Relaxed point defects in AgGaCdTe3 (C2221)

Each is one defect in a periodic cell, named by the atoms that it adds and removes. Nearby atoms may have rearranged, and its site needn't be the most stable one. Unless it was free, the lattice is the bulk crystal's, which may come from another functional.

One Ag vacancy (Ag7Cd8Ga8Te24, charge +1), relaxed in r2SCAN:
47
Lattice="9.3445 -3.2438 -6.3637 9.3445 -3.2438 6.3637 -9.3445 -9.7315 0" pbc="T T T"
Te 2.821 -11.425 -4.75
Te 6.386 -8.045 -4.846
Cd 4.736 -12.856 -3.264
Ga 10.993 -6.576 -3.289
Ga 1.518 -9.74 -3.24
Cd 4.75 -6.45 -3.199
Ag 7.858 -9.716 -3.142
Ag 7.54 -2.785 -2.884
Te 2.989 -8.121 -1.76
Te 12.376 -4.909 -1.797
Te 9.388 -7.927 -1.658
Te -0.199 -5.054 -1.685
Te 6.362 -11.38 -1.508
Te 0.117 -11.22 -1.505
Te 6.367 -4.844 -1.533
Te -3.029 -8.13 -1.261
Te 2.328 -1.756 -1.088
Ga 7.968 -12.975 -0.123
Cd 4.531 -9.746 -0.068
Ga -1.49 -3.377 -0.137
Ag 1.557 -13.139 0.027
Ag 10.889 -9.662 0.018
Ag 1.485 -6.527 -0.028
Cd 13.873 -6.494 -0.008
Ga 7.9 -6.437 -0.017
Ga -1.427 -9.775 0.081
Cd 4.567 -3.292 0.071
Cd -4.886 -6.442 0.162
Te 0.458 -1.815 1.032
Te 6.366 -14.52 1.376
Te 6.354 -8.098 1.369
Te 9.346 -11.445 1.55
Te -3.004 -11.338 1.509
Te 0.023 -8.206 1.641
Te 2.965 -11.337 1.694
Te 3.074 -5.03 1.696
Te 9.3 -4.961 1.683
Te 12.295 -7.965 1.801
Cd 5.227 -12.445 2.841
Ag 7.567 -9.968 3.055
Ga 1.486 -9.731 3.246
Cd 4.9 -6.578 3.236
Ga 10.605 -6.604 3.329
Ag 7.873 -3.112 3.286
Te 3.02 -8.113 4.685
Te 0.189 -11.318 4.876
Te 6.383 -4.874 4.904
